Relaxed structures from a DFT study of the gas-phase ligand exchange AlF3 + SiCl4 → AlClF2 + SiCl3F

They can include metastable forms and fragments. Learned potentials proposed many of the starting structures.

The products' complex (1 Al, 4 Cl, 3 F and 1 Si atoms, singlet), relaxed in ωB97X-D3(BJ):
9
pbc="F F F"
Al -1.525 -0.721 -0.488
F -0.507 -1.939 -0.014
F -1.922 -0.626 -2.083
F -0.086 0.628 -0.46
Cl 1.987 2.521 0.199
Si 1.358 0.629 0.334
Cl 0.974 0.091 2.211
Cl -2.83 0.049 0.941
Cl 2.551 -0.631 -0.64

The reactants' complex (1 Al, 4 Cl, 3 F and 1 Si atoms, singlet), relaxed in ωB97X-D3(BJ):
9
pbc="F F F"
Al 0.338 -0.186 -1.853
F 1.582 0.516 -1.02
F 0.625 -1.581 -2.681
F -0.89 0.793 -2.352
Cl 1.586 -0.151 2.208
Si -0.297 0.147 1.614
Cl -0.621 1.988 0.915
Cl -1.59 -0.313 3.08
Cl -0.732 -1.214 0.089
